Relaxed point defects in CaZn3Al2Ta2O12 (Pn-3)

Each is one defect in a periodic cell, named by the atoms that it adds and removes. Nearby atoms may have rearranged, and its site needn't be the most stable one. Unless it was free, the lattice is the bulk crystal's, which may come from another functional.

One O vacancy (Al8Ca4O47Ta8Zn12), relaxed in r2SCAN:
79
Lattice="-7.4151 -7.4151 0 0 7.4151 7.4151 -7.4151 0 -7.4151" pbc="T T T"
Ca -12.966 -5.583 -5.597
O -11.619 -3.383 -5.563
Zn -9.211 -1.787 -5.591
O -6.96 -0.381 -5.587
O -10.75 -5.592 -4.175
O -7.777 1.905 -4.158
O -9.166 -3.218 -4.067
O -9.302 -0.466 -4.066
Ta -10.992 -3.682 -3.739
Al -11.122 -0.01 -3.713
Ta -7.377 0.01 -3.668
Al -3.72 0.007 -3.688
O -11.499 -1.853 -3.25
O -5.526 0.52 -3.349
O -7.029 -1.894 -3.221
Zn -5.573 2.457 -2.332
O -7.86 -4.087 -1.876
Zn -12.984 -2.003 -1.862
O -10.668 0.344 -1.896
O -3.218 0.335 -1.896
O -7.878 3.337 -1.907
Zn -9.265 -5.582 -1.818
O -10.588 -4.046 -1.815
Zn -5.559 -1.874 -1.818
Ca -9.231 -1.831 -1.816
O -7.917 0.33 -1.802
Zn -9.273 1.836 -1.843
O -11.488 -1.906 -0.472
O -4.06 -1.914 -0.456
O -7.064 -1.83 -0.452
O -7.059 5.585 -0.47
O -5.52 -4.184 -0.352
O -5.526 3.24 -0.381
O -5.614 0.415 -0.307
O -13.027 0.471 -0.338
Ta -7.423 -3.72 0.022
Ta -11.145 -0.017 -0.014
Al -7.406 -0.004 0
Ta -3.786 0.022 -0.036
Al -11.116 3.694 0.006
Ta -7.411 3.686 0.015
Al -3.7 3.692 0.004
Al -7.425 7.396 0.007
O -9.303 -3.23 0.375
O -9.239 -0.46 0.369
O -1.82 -0.445 0.362
O -9.308 4.173 0.39
O -7.779 -5.609 0.486
O -7.783 1.801 0.472
O -10.762 1.879 0.468
O -3.349 1.89 0.468
Zn -9.332 -1.823 1.848
O -6.962 -0.377 1.828
Zn -1.865 1.708 1.847
Zn -9.263 1.753 1.842
Ca -5.559 1.829 1.846
O -4.185 4.063 1.817
O -6.915 -3.375 1.927
Zn -5.557 -1.848 1.881
O -11.59 -0.371 1.898
O -4.171 -0.375 1.903
O -6.933 4.055 1.899
Zn -5.564 5.559 1.872
O -3.34 1.812 3.241
O -7.776 1.884 3.242
O -9.315 -0.452 3.344
O -1.854 4.218 3.332
Ta -7.412 -0.01 3.715
Al -7.379 3.692 3.722
Ta -3.723 3.7 3.713
Al -0.132 3.736 3.668
O -5.523 0.46 4.071
O -5.599 3.217 4.085
O -7.057 -1.922 4.166
O -4.098 5.598 4.18
O -7.872 0.36 5.608
Zn -5.593 1.835 5.575
O -3.223 3.338 5.602
Ca -1.88 5.585 5.613
